Relaxed structures from a DFT study of CH3N(CH)CH2CH2N(CH2)CH3 adsorbed on Al/Co-terminated CoAl(110)

They can include metastable forms and reference structures, such as a clean host or a free molecule. Learned potentials proposed many of the starting structures, and made any amorphous part.

A slab (Al32C6Co32H13N2), relaxed in rev-vdW-DF2 with the first 32 atoms held:
85
Lattice="9.8332 0 0 -3.2777 9.2708 0 0 0 25" pbc="T T F"
Al 0 0 6
Co 2.458 0 6
Al 4.917 0 6
Co 7.375 0 6
Co -0.819 2.318 6
Al 1.639 2.318 6
Co 4.097 2.318 6
Al 6.555 2.318 6
Al -1.639 4.635 6
Co 0.819 4.635 6
Al 3.278 4.635 6
Co 5.736 4.635 6
Co -2.458 6.953 6
Al 0 6.953 6
Co 2.458 6.953 6
Al 4.917 6.953 6
Co 0.819 1.159 8.007
Al 3.278 1.159 8.007
Co 5.736 1.159 8.007
Al 8.194 1.159 8.007
Al 0 3.477 8.007
Co 2.458 3.477 8.007
Al 4.917 3.477 8.007
Co 7.375 3.477 8.007
Co -0.819 5.794 8.007
Al 1.639 5.794 8.007
Co 4.097 5.794 8.007
Al 6.555 5.794 8.007
Al -1.639 8.112 8.007
Co 0.819 8.112 8.007
Al 3.278 8.112 8.007
Co 5.736 8.112 8.007
Al 9.807 0.004 10.033
Co -0.819 2.321 9.991
Al 1.638 2.317 9.991
Co 4.096 2.32 9.986
Al 6.556 2.319 9.988
Al -1.627 4.625 10.03
Co 0.806 4.634 9.982
Al 3.292 4.631 10.027
Co 5.732 4.641 9.997
Co -2.448 6.955 9.995
Al 0.009 6.952 10.026
Co 2.469 6.985 10.04
Al 4.919 6.954 10.002
Co -0.809 9.252 10.018
Co 4.077 9.255 10.014
Al 4.901 0.003 10.065
Co 0.836 1.231 11.939
Co 5.754 1.248 11.933
Co 2.425 3.429 11.932
Co 7.345 3.42 11.942
Al 1.716 5.718 11.951
Al 6.664 5.727 12.02
Co 4.162 5.874 12.017
Co 5.638 7.951 12.031
Al -1.786 8.199 12.025
Al 8.226 1.131 12.064
Al 3.293 1.181 12.091
Al 4.883 3.514 12.134
Co -0.713 5.852 12.069
Al -0.028 3.499 12.157
Co 0.702 8.063 12.179
Al 3.18 8.238 12.261
C -0.543 7.088 13.492
H 4.327 5.992 13.703
C 4.774 7.091 13.677
H -1.428 7.483 14.053
H 1.656 5.76 14.172
N 0.633 7.615 14.169
N 3.685 7.938 14.324
H 8.372 0.247 14.417
H 5.585 6.96 14.424
H 2.799 0.063 14.69
C 1.517 6.632 14.83
C 4.322 9.059 15.05
C 0.351 8.739 15.092
H 4.508 0.122 15.168
H 6.85 0.547 15.312
C 2.844 7.199 15.315
H 0.987 6.242 15.723
H 3.437 6.366 15.738
H 4.816 8.68 15.965
H 2.64 7.887 16.148
H 0.08 8.352 16.092

A slab (Al32C6Co32H13N2), relaxed in rev-vdW-DF2 with the first 32 atoms held:
85
Lattice="9.8332 0 0 -3.2777 9.2708 0 0 0 25" pbc="T T F"
Al 0 0 6
Co 2.458 0 6
Al 4.917 0 6
Co 7.375 0 6
Co -0.819 2.318 6
Al 1.639 2.318 6
Co 4.097 2.318 6
Al 6.555 2.318 6
Al -1.639 4.635 6
Co 0.819 4.635 6
Al 3.278 4.635 6
Co 5.736 4.635 6
Co -2.458 6.953 6
Al 0 6.953 6
Co 2.458 6.953 6
Al 4.917 6.953 6
Co 0.819 1.159 8.007
Al 3.278 1.159 8.007
Co 5.736 1.159 8.007
Al 8.194 1.159 8.007
Al 0 3.477 8.007
Co 2.458 3.477 8.007
Al 4.917 3.477 8.007
Co 7.375 3.477 8.007
Co -0.819 5.794 8.007
Al 1.639 5.794 8.007
Co 4.097 5.794 8.007
Al 6.555 5.794 8.007
Al -1.639 8.112 8.007
Co 0.819 8.112 8.007
Al 3.278 8.112 8.007
Co 5.736 8.112 8.007
Al 4.904 0 10.038
Co 7.384 0.001 10.005
Al 9.827 0.011 9.994
Al 1.631 2.309 10.005
Co 4.095 2.313 10
Al 6.546 2.33 10.002
Co 9.01 2.312 10
Al -1.622 4.636 10.044
Co 0.834 4.645 10.024
Al 3.283 4.618 10.03
Co 5.733 4.654 10.008
Al 0.008 6.943 10.012
Co 2.455 6.934 10.034
Co 7.368 6.949 9.999
Al 4.923 6.968 9.977
Co -0.817 9.265 10
Co 5.74 1.217 11.947
Co 2.443 3.398 11.935
Co 0.785 1.134 11.972
Co 7.351 3.447 11.95
Co 4.211 5.922 11.98
Co 0.746 8.035 12.037
Al -1.698 8.132 11.987
Al 3.194 8.189 12.034
Al 3.284 1.129 12.132
Al 8.153 1.177 12.112
Al -0.025 3.489 12.085
Al 4.9 3.519 12.141
Al 6.67 5.741 12.122
Co -0.717 5.923 12.058
Co 5.683 8.039 12.068
Al 1.78 5.692 12.268
H 9.697 0.057 12.918
C 4.84 6.962 13.348
C 0.157 6.79 13.706
H 0.507 7.913 13.74
N 1.325 6.015 14.29
H 0.1 4.314 14.54
H -0.661 6.831 14.452
H 2.367 7.812 14.595
N 4.701 6.99 14.683
H 3.646 5.206 14.816
H 6.168 8.445 15.001
C 0.851 4.883 15.104
C 2.242 6.846 15.113
C 3.631 6.194 15.301
H 1.687 4.216 15.354
C 5.275 8.055 15.503
H 4.561 8.888 15.636
H 0.381 5.262 16.032
H 1.752 7.057 16.083
H 3.868 6.069 16.368
H 5.546 7.655 16.492

A slab (Al32C6Co32H13N2), relaxed in rev-vdW-DF2 with the first 32 atoms held:
85
Lattice="9.8332 0 0 -3.2777 9.2708 0 0 0 25" pbc="T T F"
Al 0 0 6
Co 2.458 0 6
Al 4.917 0 6
Co 7.375 0 6
Co -0.819 2.318 6
Al 1.639 2.318 6
Co 4.097 2.318 6
Al 6.555 2.318 6
Al -1.639 4.635 6
Co 0.819 4.635 6
Al 3.278 4.635 6
Co 5.736 4.635 6
Co -2.458 6.953 6
Al 0 6.953 6
Co 2.458 6.953 6
Al 4.917 6.953 6
Co 0.819 1.159 8.007
Al 3.278 1.159 8.007
Co 5.736 1.159 8.007
Al 8.194 1.159 8.007
Al 0 3.477 8.007
Co 2.458 3.477 8.007
Al 4.917 3.477 8.007
Co 7.375 3.477 8.007
Co -0.819 5.794 8.007
Al 1.639 5.794 8.007
Co 4.097 5.794 8.007
Al 6.555 5.794 8.007
Al -1.639 8.112 8.007
Co 0.819 8.112 8.007
Al 3.278 8.112 8.007
Co 5.736 8.112 8.007
Co 2.443 0.002 9.991
Al 4.919 0.001 10.015
Al 9.821 0.005 10.035
Co -0.803 2.32 9.988
Al 1.635 2.318 10.037
Co 4.104 2.311 9.989
Al 6.545 2.331 10.025
Al -1.638 4.635 9.985
Co 0.825 4.62 9.991
Al 3.278 4.64 10.014
Co 5.73 4.646 9.984
Al 0.019 6.927 9.993
Co 2.48 6.967 10.021
Co 7.349 6.968 9.998
Co 4.089 9.252 10.037
Al 4.918 6.968 10.077
Co 2.479 3.492 11.949
Co 7.406 3.537 11.921
Co -0.829 5.727 11.915
Co 0.833 8.1 11.896
Co 5.677 1.146 12.028
Al 3.236 1.167 12.047
Al 8.125 1.239 11.979
Co 4.073 5.78 11.969
Al -1.528 8.004 11.977
Co 0.721 1.111 12.086
Al 4.93 3.478 12.113
Al 1.622 5.778 12.107
Al 6.543 5.776 12.074
Al 0.018 3.462 12.163
Co 5.83 8.164 12.207
Al 3.303 8.126 12.353
C -2.654 9.095 13.471
H -1.714 8.692 13.939
C 5.733 0.87 14.004
H 0.941 7.984 14.16
N 6.087 8.491 14.21
H 8.395 1.069 14.443
N 2.904 8.739 14.392
H 4.758 1.044 14.492
H 6.429 1.59 14.46
H 7.307 6.791 14.544
C 1.759 7.973 14.912
C 8.529 0.136 15.013
C 6.494 7.332 15.045
H 2.046 6.925 15.082
H 5.653 6.638 15.168
C 3.929 8.803 15.452
H 4.082 7.786 15.844
H 9.107 0.407 15.918
H 1.386 8.426 15.851
H 6.839 7.684 16.035
H 6.807 0.144 16.285

A slab (Al32C6Co32H13N2), relaxed in rev-vdW-DF2 with the first 32 atoms held:
85
Lattice="9.8332 0 0 -3.2777 9.2708 0 0 0 25" pbc="T T F"
Al 0 0 6
Co 2.458 0 6
Al 4.917 0 6
Co 7.375 0 6
Co -0.819 2.318 6
Al 1.639 2.318 6
Co 4.097 2.318 6
Al 6.555 2.318 6
Al -1.639 4.635 6
Co 0.819 4.635 6
Al 3.278 4.635 6
Co 5.736 4.635 6
Co -2.458 6.953 6
Al 0 6.953 6
Co 2.458 6.953 6
Al 4.917 6.953 6
Co 0.819 1.159 8.007
Al 3.278 1.159 8.007
Co 5.736 1.159 8.007
Al 8.194 1.159 8.007
Al 0 3.477 8.007
Co 2.458 3.477 8.007
Al 4.917 3.477 8.007
Co 7.375 3.477 8.007
Co -0.819 5.794 8.007
Al 1.639 5.794 8.007
Co 4.097 5.794 8.007
Al 6.555 5.794 8.007
Al -1.639 8.112 8.007
Co 0.819 8.112 8.007
Al 3.278 8.112 8.007
Co 5.736 8.112 8.007
Co 7.355 0.017 10.02
Al 9.814 0.003 10.004
Al 1.63 2.328 10.002
Co 4.104 2.301 9.991
Co 8.988 2.315 10.026
Al 3.29 4.629 10.006
Co 5.767 4.621 10.014
Co 0.818 4.658 9.99
Al 4.926 6.949 10.014
Co -2.446 6.956 10.001
Al 0 6.957 9.994
Co 2.45 6.955 10.009
Co -0.816 9.259 10.007
Al 1.624 9.251 9.974
Al 6.568 2.328 10.067
Al -1.635 4.642 10.055
Co 0.754 1.181 11.909
Co 2.449 3.498 11.933
Co 4.118 5.766 11.936
Co 5.727 8.138 11.935
Co 5.603 1.032 11.952
Al 0.005 3.516 12.036
Co -0.752 5.905 11.97
Al 3.167 1.218 12.102
Al 4.895 3.446 12.088
Co 7.379 3.499 12.119
Al 1.698 5.786 12.111
Al 6.564 5.829 12.125
Al 3.346 8.045 12.104
Al -1.693 8.176 12.102
Co 0.856 8.169 12.073
Al 8.105 1.131 12.404
H -0.145 7.134 12.965
C 4.976 0.006 13.322
C 7.771 3.163 14.086
H 0.359 1.991 14.287
N 8.087 1.715 14.443
H -1.271 3.796 14.521
H 6.837 3.456 14.587
N 5.063 0.064 14.656
H 5.391 2.117 14.694
H 0.937 7.448 14.941
C -0.381 1.6 15.006
H -0.147 0.54 15.181
C 5.669 1.236 15.29
C 7.185 1.155 15.495
C 1.286 8.291 15.547
H 7.478 0.101 15.64
H -0.31 2.173 15.95
H 2.088 7.947 16.221
H 0.449 8.672 16.158
H 5.203 1.346 16.283
H 7.424 1.696 16.431

A slab (Al32C6Co32H13N2), relaxed in rev-vdW-DF2 with the first 32 atoms held:
85
Lattice="9.8332 0 0 -3.2777 9.2708 0 0 0 25" pbc="T T F"
Al 0 0 6
Co 2.458 0 6
Al 4.917 0 6
Co 7.375 0 6
Co -0.819 2.318 6
Al 1.639 2.318 6
Co 4.097 2.318 6
Al 6.555 2.318 6
Al -1.639 4.635 6
Co 0.819 4.635 6
Al 3.278 4.635 6
Co 5.736 4.635 6
Co -2.458 6.953 6
Al 0 6.953 6
Co 2.458 6.953 6
Al 4.917 6.953 6
Co 0.819 1.159 8.007
Al 3.278 1.159 8.007
Co 5.736 1.159 8.007
Al 8.194 1.159 8.007
Al 0 3.477 8.007
Co 2.458 3.477 8.007
Al 4.917 3.477 8.007
Co 7.375 3.477 8.007
Co -0.819 5.794 8.007
Al 1.639 5.794 8.007
Co 4.097 5.794 8.007
Al 6.555 5.794 8.007
Al -1.639 8.112 8.007
Co 0.819 8.112 8.007
Al 3.278 8.112 8.007
Co 5.736 8.112 8.007
Co 2.463 0.003 9.989
Co 7.358 0.001 10.005
Co -0.822 2.336 9.992
Al 1.637 2.322 10.028
Co 4.101 2.311 9.991
Co 0.819 4.623 9.998
Al 3.265 4.645 9.985
Co 5.736 4.646 9.993
Al 8.19 4.628 10.049
Co 7.37 6.949 9.992
Al -0.014 6.958 10.013
Co 2.466 6.95 10.012
Al 4.917 6.955 10.025
Al -3.264 9.268 10.012
Al 4.922 0.007 10.059
Al 6.567 2.303 10.05
Al 4.962 3.461 11.93
Co 5.734 8.11 11.941
Al 8.269 1.138 12.002
Co 0.84 1.168 11.95
Al 3.276 1.154 12.042
Co 2.548 3.596 12.032
Co 4.061 5.732 12.034
Co -0.844 5.808 11.953
Co 0.792 8.106 11.959
Co 7.337 3.389 12.121
Al 0.022 3.49 12.132
Al 1.53 5.833 12.069
Al 6.566 5.793 12.089
Al 3.256 8.105 12.077
Co 5.764 1.206 12.192
Al -1.651 8.118 12.156
C 3.525 4.429 13.411
H 3.642 5.662 13.579
C 6.818 2.998 14.031
H 7.971 0.663 14.341
N 6.087 1.68 14.253
H 3.074 2.138 14.272
H 6.205 3.797 14.463
H 7.759 2.976 14.608
N 3.886 3.995 14.658
C 7.024 0.72 14.895
H 3.299 8.986 14.912
C 3.715 2.599 15.037
C 4.992 1.792 15.28
H 4.771 5.805 15.255
H 4.647 0.763 15.479
C 4.318 4.912 15.709
H 7.251 1.048 15.928
H 3.148 2.551 15.987
H 5.479 2.159 16.206
H 3.459 5.216 16.334
H 5.067 4.431 16.353
